Relaxed structures from a DFT study of an adatom of H on free-standing monolayer arsenene (buckled honeycomb)

They can include metastable forms and reference structures, such as a clean host or a free molecule. Learned potentials proposed many of the starting structures, and made any amorphous part.

A slab (As72H, charge +2, net moment 1 μB), relaxed in r2SCAN+rVV10:
73
Lattice="21.371 0 0 -10.6855 18.5078 0 0 0 17" pbc="T T F"
As -1.779 3.305 7.308
As -10.491 18.399 7.311
As 6.931 18.398 7.314
As 1.829 3.111 7.478
As 15.981 3.113 7.473
As 8.907 15.372 7.5
As 5.375 3.083 7.643
As 12.438 3.082 7.644
As -3.569 6.246 7.633
As 0.014 6.242 7.644
As -8.842 15.374 7.627
As -7.048 18.477 7.604
As 3.493 18.476 7.617
As 8.908 3.076 7.701
As 3.575 6.2 7.678
As 7.129 6.18 7.702
As 10.683 6.18 7.697
As 14.238 6.201 7.665
As 8.906 9.258 7.727
As 12.477 9.264 7.749
As 7.109 12.32 7.705
As 10.706 12.318 7.691
As 5.289 15.375 7.65
As -3.534 18.483 7.742
As -5.332 9.279 7.794
As -1.774 9.287 7.82
As 1.782 9.278 7.814
As 5.337 9.264 7.766
As -7.094 12.325 7.789
As 3.545 12.328 7.817
As -5.302 15.395 7.78
As 1.756 15.395 7.803
As -0.014 18.483 7.75
As -3.544 12.334 7.873
As 0 12.335 7.887
As -1.772 15.4 7.851
As 19.589 1.032 8.176
As 1.767 1.045 8.839
As 16.043 1.051 8.841
As 17.805 4.088 8.843
As -0.003 4.083 8.852
As 7.146 16.481 8.863
As 10.668 16.476 8.853
As 3.539 4.099 8.979
As 14.263 4.105 8.973
As 8.906 13.414 9.016
As 5.331 1.049 9.05
As 8.901 1.052 9.123
As 12.474 1.054 9.06
As 7.112 4.122 9.071
As 10.687 4.125 9.07
As -1.787 7.169 9.092
As 1.782 7.173 9.109
As 5.34 7.191 9.11
As 8.9 7.205 9.101
As 12.461 7.194 9.096
As 16.019 7.177 9.091
As 7.131 10.301 9.13
As 10.675 10.302 9.118
As 5.363 13.392 9.123
As 12.448 13.389 9.096
As -7.14 16.477 9.056
As 3.578 16.482 9.081
As -3.572 10.273 9.233
As 0 10.272 9.247
As 3.572 10.283 9.203
As 14.232 10.284 9.177
As -5.359 13.383 9.215
As 1.791 13.385 9.24
As -3.573 16.476 9.188
As 0.004 16.479 9.201
As -1.786 13.38 9.276
H 19.588 1.04 9.692

A slab (As72H, charge +1), relaxed in r2SCAN+rVV10:
73
Lattice="21.371 0 0 -10.6855 18.5078 0 0 0 17" pbc="T T F"
As -1.778 3.305 7.311
As -10.494 18.4 7.312
As 6.933 18.397 7.312
As 1.824 3.111 7.484
As 15.986 3.11 7.479
As 8.904 15.376 7.481
As -3.568 6.244 7.621
As 0.009 6.243 7.626
As -8.845 15.382 7.621
As 5.284 15.381 7.629
As -7.057 18.48 7.624
As 3.495 18.479 7.628
As 5.369 3.079 7.655
As 8.906 3.072 7.715
As 12.442 3.078 7.655
As 3.57 6.197 7.656
As 7.126 6.172 7.682
As 10.684 6.171 7.681
As 14.241 6.196 7.652
As 5.332 9.262 7.717
As 8.905 9.253 7.681
As 12.478 9.261 7.712
As 7.105 12.321 7.656
As 10.705 12.321 7.651
As -5.333 9.282 7.763
As -1.779 9.293 7.787
As 1.774 9.283 7.768
As -7.095 12.333 7.763
As 3.536 12.335 7.771
As -5.309 15.406 7.785
As 1.75 15.406 7.793
As -3.541 18.488 7.766
As -0.016 18.488 7.77
As -3.55 12.346 7.85
As -0.009 12.347 7.854
As -1.778 15.413 7.853
As 19.589 1.029 8.172
As 1.758 1.043 8.842
As 16.053 1.044 8.84
As 0 4.086 8.843
As 17.81 4.087 8.836
As 7.148 16.467 8.842
As 10.662 16.466 8.839
As 3.54 4.101 8.968
As 14.272 4.101 8.965
As 8.907 13.395 8.966
As 5.328 1.046 9.062
As 8.906 1.047 9.135
As 12.484 1.048 9.067
As 7.116 4.12 9.063
As 10.695 4.121 9.063
As -1.781 7.172 9.059
As 1.788 7.177 9.065
As 5.346 7.188 9.064
As 8.906 7.199 9.057
As 12.466 7.188 9.061
As 16.023 7.176 9.06
As 3.578 10.275 9.136
As 7.136 10.287 9.063
As 10.677 10.288 9.06
As 14.233 10.274 9.13
As 5.368 13.373 9.068
As 12.444 13.374 9.06
As -7.147 16.466 9.058
As 3.587 16.467 9.065
As -3.568 10.267 9.189
As 0.007 10.268 9.192
As -5.36 13.37 9.188
As -1.781 13.368 9.244
As 1.799 13.37 9.196
As -3.572 16.466 9.19
As 0.012 16.467 9.195
H 19.591 1.03 9.689

A slab (As72H, net moment 1 μB), relaxed in r2SCAN+rVV10:
73
Lattice="21.371 0 0 -10.6855 18.5078 0 0 0 17" pbc="T T F"
As 6.922 18.391 6.944
As 10.678 0.007 7.099
As 14.229 0.013 7.087
As -0.012 12.326 7.108
As 3.564 12.328 7.099
As -1.797 15.418 7.108
As 1.773 15.418 7.063
As 5.346 15.4 7.087
As 7.115 0.004 7.153
As 5.326 3.087 7.218
As 8.899 3.091 7.152
As 12.468 3.092 7.153
As 16.068 3.116 7.246
As 3.556 6.152 7.219
As 7.126 6.17 7.177
As 10.693 6.176 7.179
As 14.259 6.163 7.227
As -1.793 9.23 7.201
As 1.781 9.243 7.154
As 5.346 9.245 7.153
As 16.028 9.241 7.213
As 8.914 9.256 7.179
As 12.469 9.255 7.207
As -3.578 12.329 7.164
As 7.131 12.335 7.153
As 14.237 12.343 7.213
As 10.687 12.351 7.227
As -5.368 15.424 7.2
As 8.952 15.441 7.247
As 3.559 0.002 7.265
As 17.829 6.13 7.313
As 0 6.165 7.266
As 12.443 15.459 7.313
As 1.752 3.068 7.376
As 21.301 0.046 7.597
As 19.596 3 7.597
As 3.557 16.448 8.432
As 8.917 1.021 8.501
As 12.448 1.015 8.489
As 16.045 0.968 8.471
As 7.137 4.115 8.549
As 10.684 4.106 8.528
As 5.352 7.206 8.549
As 8.907 7.198 8.546
As 0.008 10.296 8.517
As 3.562 10.295 8.502
As 7.117 10.283 8.528
As -1.773 13.371 8.491
As 1.78 13.373 8.451
As 5.323 13.357 8.489
As 0.005 16.447 8.451
As -3.545 16.451 8.516
As 7.081 16.496 8.471
As 5.379 1.026 8.579
As 3.592 4.13 8.64
As 14.225 4.089 8.574
As -1.764 7.22 8.637
As 1.798 7.229 8.579
As 12.461 7.195 8.574
As 16.022 7.204 8.614
As -3.56 10.292 8.562
As 10.681 10.278 8.574
As 14.248 10.282 8.578
As -5.333 13.363 8.562
As 8.874 13.359 8.575
As 12.47 13.356 8.614
As -7.095 16.454 8.637
As 1.874 1.015 8.755
As 17.741 4.13 8.768
As 0.035 4.199 8.755
As 10.667 16.382 8.768
As 19.732 1.11 9.176
H -0.546 1.74 10.056

A slab (As72H, net moment 1 μB), relaxed in r2SCAN+rVV10:
73
Lattice="21.371 0 0 -10.6855 18.5078 0 0 0 17" pbc="T T F"
As -1.781 3.317 6.94
As 0.022 6.178 7.079
As 3.569 6.165 7.149
As 14.24 6.165 7.147
As 17.788 6.179 7.078
As -1.781 9.264 7.051
As 1.792 9.258 7.089
As 5.353 9.257 7.149
As 12.456 9.257 7.149
As 16.017 9.258 7.09
As 3.572 12.347 7.147
As 14.237 12.347 7.15
As -3.567 12.357 7.099
As 0.004 12.357 7.097
As 7.113 0.009 7.211
As 10.695 0.009 7.209
As 1.789 3.035 7.245
As 16.02 3.035 7.243
As 5.332 3.079 7.227
As 8.904 3.084 7.207
As 12.477 3.079 7.225
As 7.127 6.161 7.179
As 10.682 6.161 7.178
As 8.905 9.254 7.176
As 7.136 12.354 7.218
As 10.674 12.354 7.219
As -5.358 15.447 7.198
As -1.781 15.445 7.157
As 1.795 15.447 7.194
As 3.519 0.003 7.314
As 14.29 0.003 7.31
As -8.909 15.428 7.268
As 5.347 15.428 7.264
As 8.905 15.458 7.378
As 17.885 0.039 7.599
As 21.295 0.039 7.6
As -1.781 7.205 8.422
As -3.555 10.281 8.44
As -0.007 10.281 8.439
As -0.061 4.13 8.466
As 17.87 4.13 8.465
As 1.778 7.222 8.481
As 5.337 7.205 8.525
As 8.905 7.197 8.546
As 12.472 7.204 8.525
As 16.031 7.222 8.481
As 3.549 10.277 8.494
As 7.119 10.271 8.548
As 10.69 10.271 8.549
As 14.261 10.277 8.496
As -5.333 13.353 8.511
As -1.781 13.359 8.481
As 1.771 13.354 8.508
As 5.353 1.032 8.615
As 8.905 1.029 8.577
As 12.456 1.032 8.612
As 3.552 4.146 8.573
As 7.124 4.121 8.574
As 10.685 4.121 8.573
As 14.257 4.146 8.571
As 5.322 13.338 8.576
As 8.904 13.333 8.642
As 12.486 13.337 8.579
As -7.111 16.426 8.638
As -3.553 16.446 8.558
As -0.008 16.446 8.556
As 3.549 16.426 8.634
As 1.831 1.081 8.769
As 15.978 1.081 8.766
As 7.066 16.379 8.757
As 10.742 16.379 8.759
As 19.589 0.868 9.177
H 8.903 18.116 10.06

A slab (As72H, net moment 1 μB), relaxed in r2SCAN+rVV10:
73
Lattice="21.371 0 0 -10.6855 18.5078 0 0 0 17" pbc="T T F"
As 1.77 15.416 7.243
As 6.925 18.393 7.178
As 10.675 0.007 7.286
As 14.231 0.02 7.291
As 8.902 3.091 7.341
As 5.348 9.245 7.335
As -0.021 12.318 7.309
As 3.565 12.324 7.28
As -1.809 15.413 7.314
As 5.353 15.398 7.289
As 7.101 0 7.369
As 5.317 3.082 7.446
As 12.483 3.095 7.365
As 3.549 6.144 7.441
As 7.126 6.168 7.364
As 10.703 6.179 7.384
As 1.771 9.231 7.36
As 8.923 9.261 7.382
As 12.475 9.257 7.447
As -3.588 12.323 7.408
As 7.143 12.346 7.361
As 16.1 3.132 7.547
As 14.272 6.163 7.489
As -1.801 9.212 7.461
As 16.03 9.232 7.483
As 14.231 12.35 7.483
As 10.694 12.361 7.488
As -5.386 15.425 7.467
As 8.982 15.46 7.544
As 3.535 -0.002 7.568
As -0.015 6.141 7.561
As 1.743 3.06 7.705
As 17.839 6.103 7.651
As 12.427 15.48 7.652
As 21.269 0.067 8.056
As 19.599 2.958 8.059
As 1.781 13.372 8.633
As 0.007 16.446 8.637
As 3.551 16.443 8.619
As 8.919 1.022 8.693
As 12.44 1.01 8.687
As 16.032 0.952 8.705
As 7.147 4.118 8.744
As 10.683 4.103 8.724
As 5.359 7.213 8.74
As 8.904 7.196 8.739
As 0.016 10.3 8.735
As 3.563 10.294 8.685
As 7.114 10.282 8.719
As -1.766 13.372 8.706
As 5.315 13.351 8.683
As -3.536 16.453 8.743
As 7.061 16.491 8.704
As 5.393 1.031 8.821
As 14.213 4.084 8.829
As 1.809 7.237 8.813
As 12.451 7.192 8.807
As -3.557 10.295 8.821
As 10.674 10.269 8.806
As 14.243 10.279 8.836
As 8.864 13.349 8.826
As -5.328 13.362 8.823
As 3.618 4.144 8.894
As -1.753 7.232 8.94
As 16.012 7.206 8.904
As 12.466 13.345 8.904
As -7.079 16.454 8.945
As 1.917 1.028 9.114
As 17.716 4.13 9.147
As 0.069 4.229 9.112
As 10.654 16.359 9.145
H 18.71 0.52 9.568
As 20.013 1.267 9.822

A slab (As72H, net moment 1 μB), relaxed in r2SCAN+rVV10:
73
Lattice="21.371 0 0 -10.6855 18.5078 0 0 0 17" pbc="T T F"
As -1.771 3.569 7.31
As -10.295 18.278 7.302
As 6.732 18.266 7.298
As 19.588 1.034 7.693
As 1.85 3.131 7.708
As 15.963 3.129 7.696
As 8.905 15.336 7.713
As 3.45 18.482 7.945
As -3.596 6.285 7.966
As 0.04 6.285 7.974
As -8.829 15.336 7.96
As 5.267 15.331 7.962
As -7.013 18.485 7.951
As 5.385 3.081 8.083
As 12.427 3.081 8.077
As 3.576 6.213 8.099
As 14.236 6.212 8.089
As 7.097 12.305 8.103
As 10.713 12.305 8.1
As 8.906 3.076 8.203
As 7.134 6.179 8.187
As 10.677 6.178 8.184
As 8.905 9.244 8.195
As -5.346 9.289 8.232
As -1.78 9.301 8.225
As 1.787 9.289 8.24
As 5.333 9.261 8.228
As 12.478 9.261 8.221
As -7.099 12.321 8.23
As 3.538 12.319 8.236
As -5.304 15.4 8.209
As 1.742 15.398 8.21
As -3.533 18.495 8.213
As -0.029 18.494 8.211
As -3.551 12.345 8.316
As -0.009 12.344 8.319
As -1.78 15.411 8.306
As 1.686 1.011 8.983
As 16.124 1.009 8.973
As -0.057 4.047 8.999
As 17.872 4.045 8.987
As 7.153 16.538 8.99
As 10.655 16.542 8.99
H 19.588 1.026 9.216
As 3.483 4.065 9.32
As 14.332 4.064 9.31
As 8.906 13.46 9.33
As -1.781 7.136 9.42
As -7.177 16.485 9.403
As 3.616 16.486 9.402
As 5.312 1.038 9.472
As 12.499 1.039 9.467
As 7.099 4.111 9.539
As 10.715 4.111 9.535
As 1.778 7.172 9.499
As 12.483 7.172 9.546
As 16.034 7.17 9.489
As 5.366 13.39 9.494
As 12.444 13.392 9.489
As 8.906 1.036 9.598
As 5.331 7.172 9.553
As 8.907 7.195 9.575
As -3.564 10.259 9.643
As 0.002 10.259 9.647
As 3.569 10.281 9.627
As 7.138 10.305 9.558
As 10.675 10.305 9.554
As 14.242 10.281 9.619
As -5.366 13.382 9.636
As 1.804 13.383 9.64
As -3.583 16.469 9.626
As 0.022 16.469 9.627
As -1.781 13.371 9.702

A slab (As72H, charge +1), relaxed in HSE06:
73
Lattice="21.3954 0 0 -10.6977 18.5289 0 0 0 17" pbc="T T F"
As -1.783 3.308 7.315
As -10.507 18.419 7.317
As 6.942 18.419 7.313
As 1.821 3.11 7.472
As 16.008 3.111 7.471
As 8.916 15.397 7.474
As 5.37 3.078 7.617
As 12.459 3.079 7.615
As -3.571 6.245 7.611
As 0.004 6.245 7.61
As 3.568 6.2 7.616
As 7.132 6.177 7.624
As 10.698 6.177 7.625
As 14.261 6.201 7.618
As 8.915 9.265 7.626
As 7.113 12.339 7.617
As 10.717 12.339 7.622
As -8.858 15.402 7.616
As 5.292 15.402 7.607
As -7.071 18.498 7.613
As 3.504 18.499 7.606
As 8.915 3.072 7.662
As -5.338 9.291 7.735
As 1.771 9.29 7.729
As 5.335 9.273 7.663
As 12.495 9.273 7.668
As 3.538 12.35 7.728
As -7.104 12.35 7.737
As -3.55 18.506 7.731
As -0.017 18.506 7.727
As -1.784 9.299 7.762
As -3.556 12.359 7.821
As -0.012 12.359 7.817
As -5.32 15.424 7.765
As -1.784 15.428 7.818
As 1.753 15.424 7.757
As 19.612 1.03 8.173
As 1.763 1.045 8.833
As 16.065 1.044 8.829
As 0.003 4.094 8.832
As 17.826 4.093 8.832
As 7.153 16.48 8.831
As 10.674 16.48 8.835
As 3.549 4.108 8.933
As 14.28 4.108 8.933
As 8.914 13.401 8.936
As 5.338 1.049 9.03
As 12.492 1.049 9.025
As 7.127 4.127 9.004
As 10.703 4.126 9.004
As -1.783 7.182 9.04
As 1.794 7.187 9.028
As 5.354 7.197 9.004
As 8.914 7.205 8.992
As 12.475 7.196 9.007
As 16.035 7.186 9.031
As 7.142 10.294 9.006
As 10.686 10.294 9.009
As 5.37 13.382 9.027
As 12.458 13.382 9.034
As -7.152 16.482 9.044
As 3.586 16.482 9.035
As 8.915 1.05 9.084
As 3.583 10.284 9.084
As 14.246 10.283 9.09
As -3.574 10.279 9.157
As 0.009 10.28 9.153
As -5.365 13.383 9.159
As -1.782 13.382 9.205
As 1.8 13.383 9.151
As -3.574 16.485 9.155
As 0.009 16.485 9.151
H 19.61 1.029 9.687

A slab (As72H, net moment 1 μB), relaxed in HSE06:
73
Lattice="21.3954 0 0 -10.6977 18.5289 0 0 0 17" pbc="T T F"
As 1.771 15.436 7.249
As 6.919 18.407 7.183
As 10.687 0.008 7.288
As 14.242 0.019 7.299
As 8.914 3.094 7.334
As 7.135 6.177 7.349
As 5.354 9.26 7.325
As -0.021 12.335 7.306
As 3.567 12.34 7.279
As -1.81 15.433 7.312
As 5.354 15.415 7.295
As 7.11 0.002 7.362
As 5.325 3.088 7.435
As 12.5 3.098 7.365
As 3.554 6.154 7.43
As 10.716 6.186 7.371
As 1.773 9.245 7.352
As 8.933 9.275 7.367
As 12.49 9.269 7.433
As -3.591 12.339 7.399
As 7.15 12.365 7.357
As 14.29 6.169 7.481
As -1.802 9.225 7.451
As 16.049 9.243 7.471
As 10.705 12.38 7.478
As 14.247 12.367 7.472
As -5.392 15.445 7.457
As 8.991 15.483 7.548
As 3.539 0.002 7.56
As 16.12 3.133 7.551
As 17.859 6.11 7.645
As -0.012 6.152 7.555
As 12.439 15.501 7.646
As 1.747 3.067 7.7
As 21.3 0.074 8.058
As 19.628 2.969 8.057
As 1.782 13.386 8.628
As 0.004 16.466 8.634
As 3.552 16.462 8.622
As 8.926 1.026 8.684
As 12.45 1.013 8.686
As 16.041 0.953 8.708
As 7.156 4.127 8.726
As 10.695 4.112 8.711
As 5.367 7.223 8.721
As 8.915 7.207 8.718
As 0.016 10.312 8.723
As 3.568 10.305 8.673
As 7.124 10.295 8.703
As -1.771 13.388 8.696
As 5.319 13.363 8.678
As -3.542 16.474 8.731
As 7.063 16.504 8.706
As 5.4 1.036 8.807
As 14.23 4.093 8.822
As 1.814 7.248 8.799
As 12.465 7.203 8.788
As -3.561 10.308 8.805
As 10.687 10.283 8.786
As 14.259 10.291 8.817
As -5.335 13.378 8.807
As 8.876 13.365 8.817
As 3.625 4.153 8.878
As -1.755 7.243 8.926
As 16.03 7.216 8.889
As 12.48 13.362 8.889
As -7.086 16.476 8.931
As 1.925 1.034 9.106
As 17.739 4.139 9.14
As 0.074 4.24 9.104
As 10.67 16.381 9.14
H 18.742 0.528 9.568
As 20.046 1.28 9.817

A slab (As72H, charge -1), relaxed in r2SCAN+rVV10:
73
Lattice="21.371 0 0 -10.6855 18.5078 0 0 0 17" pbc="T T F"
As 6.937 18.403 6.931
As 1.808 15.436 7.128
As 7.09 0.014 7.23
As 10.671 0.019 7.173
As 14.258 0.049 7.178
As 12.466 3.076 7.246
As 1.778 9.215 7.245
As -3.577 12.326 7.192
As 0.002 12.329 7.158
As 3.573 12.313 7.184
As 7.116 12.341 7.249
As 14.228 12.339 7.249
As -5.368 15.432 7.244
As -1.786 15.424 7.151
As 5.393 15.407 7.182
As 8.897 3.093 7.266
As 16.078 3.106 7.309
As 14.251 6.149 7.297
As 7.118 6.166 7.32
As 10.68 6.172 7.281
As -1.783 9.222 7.258
As 5.346 9.242 7.276
As 8.905 9.246 7.283
As 12.456 9.246 7.273
As 16.023 9.232 7.256
As 10.67 12.348 7.291
As 8.948 15.455 7.303
As 3.541 0.017 7.378
As 5.322 3.092 7.367
As -3.533 6.127 7.378
As 0.006 6.14 7.391
As 3.557 6.147 7.375
As -8.924 15.465 7.364
As 1.755 3.068 7.549
As 21.303 0.061 7.657
As 19.611 2.989 7.663
As 16.103 0.954 8.508
As -1.775 13.369 8.521
As 1.784 13.383 8.507
As 0.016 16.444 8.5
As 3.59 16.468 8.499
As 7.1 16.556 8.506
As 8.907 1.002 8.581
As 12.423 1.007 8.583
As 10.698 4.098 8.626
As 14.239 4.076 8.643
As 12.466 7.193 8.648
As -3.564 10.293 8.594
As 0.003 10.304 8.573
As 3.543 10.296 8.594
As 7.12 10.3 8.631
As 10.684 10.282 8.646
As 14.249 10.283 8.618
As 5.306 13.34 8.589
As -5.333 13.358 8.586
As 8.872 13.377 8.64
As -3.54 16.441 8.56
As 5.371 1.007 8.688
As 7.148 4.107 8.682
As -1.773 7.227 8.713
As 1.778 7.228 8.702
As 5.352 7.218 8.689
As 8.914 7.201 8.663
As 16.021 7.201 8.664
As 12.468 13.357 8.655
As -7.091 16.44 8.698
As 3.597 4.129 8.801
As 17.749 4.12 8.819
As 10.668 16.39 8.81
As 1.855 1.001 8.899
As 0.015 4.182 8.906
As 19.708 1.089 9.211
H -0.529 1.741 10.069

A slab (As72H, charge -1), relaxed in r2SCAN+rVV10:
73
Lattice="21.371 0 0 -10.6855 18.5078 0 0 0 17" pbc="T T F"
As 6.833 18.338 7.118
As 10.663 0.025 7.426
As 14.258 0.058 7.417
As -0.008 12.325 7.44
As 3.574 12.304 7.427
As -1.796 15.421 7.44
As 1.806 15.437 7.363
As 5.399 15.401 7.418
As 7.077 0.014 7.532
As 12.48 3.086 7.527
As 1.772 9.205 7.533
As -3.585 12.323 7.539
As 7.133 12.347 7.528
As 8.904 3.1 7.551
As 16.113 3.131 7.645
As 7.13 6.171 7.617
As 10.693 6.185 7.595
As 14.264 6.158 7.647
As -1.789 9.215 7.607
As 5.357 9.244 7.551
As 16.028 9.23 7.63
As 8.923 9.25 7.595
As 12.467 9.253 7.629
As 14.229 12.348 7.629
As 10.686 12.356 7.647
As -5.379 15.433 7.606
As 8.989 15.47 7.644
As 5.326 3.094 7.686
As 3.563 6.148 7.686
As 3.532 0.018 7.754
As -3.518 6.113 7.783
As 0.003 6.133 7.756
As -8.93 15.487 7.782
As 1.762 3.073 7.933
As 21.288 0.09 8.151
As 19.629 2.967 8.153
As 3.594 16.469 8.726
As 16.095 0.931 8.754
As 12.411 1.005 8.84
As 5.297 13.328 8.84
As -1.76 13.377 8.826
As 1.795 13.391 8.752
As 0.029 16.45 8.752
As 7.075 16.554 8.754
As 8.916 1.002 8.855
As 10.71 4.093 8.916
As 0.02 10.314 8.876
As 3.547 10.303 8.856
As 7.12 10.311 8.916
As -3.524 16.45 8.875
As 5.39 1.016 9.018
As 7.165 4.112 8.98
As 14.238 4.066 8.96
As 1.796 7.243 9.019
As 5.365 7.231 8.981
As 8.918 7.204 8.971
As 12.465 7.191 8.99
As 16.02 7.199 9.041
As -3.554 10.299 8.954
As 10.681 10.282 8.99
As 14.252 10.283 8.99
As -5.323 13.363 8.953
As 8.861 13.38 8.96
As 12.465 13.357 9.041
As 3.626 4.148 9.137
As -1.755 7.241 9.092
As -7.072 16.45 9.091
As 17.732 4.116 9.241
As 10.651 16.381 9.239
As 1.899 1.02 9.308
As 0.054 4.218 9.31
H 18.699 0.515 9.458
As 19.97 1.246 9.882

A slab (As72H, charge -1, net moment 2 μB), relaxed in r2SCAN+rVV10:
73
Lattice="21.371 0 0 -10.6855 18.5078 0 0 0 17" pbc="T T F"
As 6.935 18.399 6.911
As 7.121 0.005 7.143
As 10.683 0.011 7.119
As 14.228 0.016 7.068
As 1.785 9.248 7.143
As 3.571 12.331 7.119
As -0.009 12.351 7.115
As -1.774 15.408 7.115
As 1.752 15.406 7.063
As 5.348 15.398 7.069
As 5.328 3.11 7.203
As 8.908 3.089 7.161
As 12.468 3.091 7.166
As 16.073 3.149 7.241
As 3.577 6.144 7.203
As 7.108 6.16 7.16
As 10.697 6.173 7.158
As 14.284 6.156 7.228
As -1.796 9.235 7.205
As -5.34 9.251 7.25
As 5.348 9.254 7.162
As 8.914 9.262 7.159
As 12.479 9.261 7.198
As -7.125 12.342 7.25
As -3.58 12.328 7.203
As 7.13 12.337 7.167
As 10.692 12.377 7.228
As -5.366 15.419 7.206
As 8.983 15.43 7.242
As 3.552 0.002 7.26
As 17.811 6.121 7.324
As -0.003 6.159 7.26
As 12.426 15.449 7.324
As 1.746 3.064 7.395
As 21.298 0.051 7.634
As 19.598 2.994 7.634
As 16.057 0.959 8.436
As 3.573 16.458 8.408
As 7.078 16.511 8.437
As 8.914 1.021 8.507
As 12.461 1.015 8.493
As 7.121 4.126 8.543
As 10.686 4.114 8.526
As 5.353 7.188 8.544
As 8.915 7.203 8.514
As 0.013 10.288 8.508
As 3.56 10.293 8.507
As 7.125 10.281 8.527
As -1.75 13.384 8.512
As 1.768 13.385 8.465
As 5.328 13.369 8.494
As 0.01 16.43 8.465
As -3.55 16.459 8.508
As 5.38 1.022 8.556
As 3.616 4.143 8.636
As 14.245 4.1 8.58
As -1.751 7.225 8.631
As 1.794 7.232 8.557
As 12.452 7.201 8.552
As 16.021 7.184 8.635
As -3.55 10.289 8.59
As 10.682 10.268 8.552
As 14.241 10.278 8.601
As -5.33 13.373 8.591
As 8.893 13.371 8.581
As 12.452 13.367 8.635
As -7.084 16.463 8.631
As 1.882 1.017 8.768
As 17.717 4.143 8.785
As 0.04 4.205 8.767
As 10.666 16.356 8.786
As 19.735 1.111 9.214
H -0.54 1.744 10.089

A slab (As72H, charge -1), relaxed in HSE06:
73
Lattice="21.3954 0 0 -10.6977 18.5289 0 0 0 17" pbc="T T F"
As 6.942 18.418 6.918
As -0.001 12.344 7.133
As -1.793 15.447 7.144
As 1.812 15.459 7.096
As 10.677 0.028 7.173
As 14.279 0.059 7.164
As 1.786 9.222 7.243
As -3.588 12.342 7.199
As 3.581 12.322 7.162
As 5.409 15.425 7.163
As 7.097 0.023 7.263
As 8.906 3.104 7.318
As 12.477 3.09 7.272
As 16.096 3.114 7.318
As 10.692 6.184 7.349
As 14.262 6.162 7.337
As -1.788 9.234 7.254
As 5.361 9.248 7.307
As 16.035 9.245 7.285
As 8.92 9.255 7.348
As 12.469 9.258 7.336
As 7.134 12.35 7.271
As 10.686 12.36 7.346
As 14.24 12.355 7.295
As -5.378 15.453 7.274
As 8.964 15.47 7.327
As 3.549 0.021 7.42
As 5.332 3.099 7.42
As -3.541 6.139 7.388
As 0.011 6.148 7.4
As 3.569 6.153 7.41
As 7.133 6.175 7.384
As -8.933 15.482 7.407
As 1.762 3.073 7.577
As 21.332 0.064 7.68
As 19.637 2.999 7.67
As 16.125 0.951 8.496
As -1.77 13.386 8.502
As 1.787 13.403 8.467
As 0.023 16.461 8.475
As 3.597 16.487 8.464
As 7.102 16.577 8.499
As 8.925 0.997 8.604
As 12.444 1 8.575
As -3.56 10.308 8.596
As 0.006 10.323 8.552
As 3.542 10.317 8.587
As -5.331 13.376 8.608
As 5.303 13.362 8.57
As -3.536 16.459 8.571
As 5.38 1.007 8.729
As 7.157 4.11 8.738
As 10.717 4.098 8.672
As 14.261 4.077 8.663
As -1.772 7.241 8.709
As 1.778 7.244 8.71
As 5.353 7.232 8.73
As 8.924 7.211 8.728
As 12.487 7.202 8.703
As 16.046 7.21 8.686
As 7.123 10.319 8.667
As 10.697 10.299 8.706
As 14.274 10.297 8.66
As 8.877 13.398 8.669
As 12.484 13.377 8.7
As -7.096 16.461 8.731
As 3.596 4.137 8.837
As 17.771 4.128 8.821
As 10.675 16.414 8.836
As 1.851 1.004 8.924
As 0.011 4.192 8.913
As 19.736 1.104 9.22
H -0.533 1.757 10.082

A slab (As72H, charge -1), relaxed in HSE06:
73
Lattice="21.3954 0 0 -10.6977 18.5289 0 0 0 17" pbc="T T F"
As 6.804 18.341 7.118
As 1.809 15.457 7.338
As 10.666 0.028 7.404
As 14.272 0.06 7.414
As -0.012 12.337 7.408
As 3.573 12.313 7.405
As -1.803 15.44 7.407
As 5.404 15.42 7.414
As 7.079 0.02 7.52
As 12.491 3.092 7.526
As 1.773 9.211 7.52
As -3.597 12.336 7.508
As 7.138 12.361 7.526
As 8.909 3.107 7.55
As 7.134 6.179 7.624
As 10.699 6.192 7.599
As 14.274 6.163 7.645
As -1.796 9.222 7.585
As 16.04 9.238 7.614
As 5.361 9.253 7.551
As 8.928 9.26 7.599
As 12.475 9.263 7.624
As 10.69 12.371 7.645
As 14.236 12.362 7.614
As -5.393 15.453 7.585
As 5.327 3.1 7.693
As 16.127 3.133 7.655
As 3.565 6.154 7.693
As 8.992 15.491 7.655
As 3.532 0.022 7.755
As -3.527 6.117 7.779
As 0.001 6.138 7.755
As -8.948 15.506 7.779
As 1.762 3.078 7.943
As 21.315 0.093 8.159
As 19.652 2.974 8.16
As 1.79 13.405 8.717
As 0.022 16.467 8.717
As 3.591 16.486 8.709
As 16.099 0.93 8.76
As 8.921 0.999 8.837
As 12.414 1.001 8.821
As 0.014 10.328 8.845
As 3.542 10.317 8.837
As 5.289 13.34 8.821
As -1.768 13.392 8.786
As -3.53 16.467 8.844
As 7.071 16.568 8.76
As 10.719 4.097 8.91
As -3.561 10.313 8.923
As 7.124 10.324 8.911
As -5.331 13.379 8.923
As 5.395 1.015 9.012
As 7.171 4.116 8.98
As 14.248 4.072 8.959
As 5.366 7.242 8.98
As 8.924 7.213 8.972
As 12.476 7.201 8.983
As 16.035 7.21 9.028
As 1.793 7.255 9.013
As 10.69 10.294 8.983
As 14.266 10.297 8.971
As 8.867 13.394 8.958
As 12.477 13.372 9.028
As 3.628 4.154 9.141
As -1.762 7.254 9.075
As -7.081 16.466 9.075
As 17.75 4.124 9.24
As 10.663 16.4 9.24
As 1.901 1.02 9.31
As 0.05 4.227 9.31
H 18.722 0.517 9.451
As 19.992 1.25 9.882
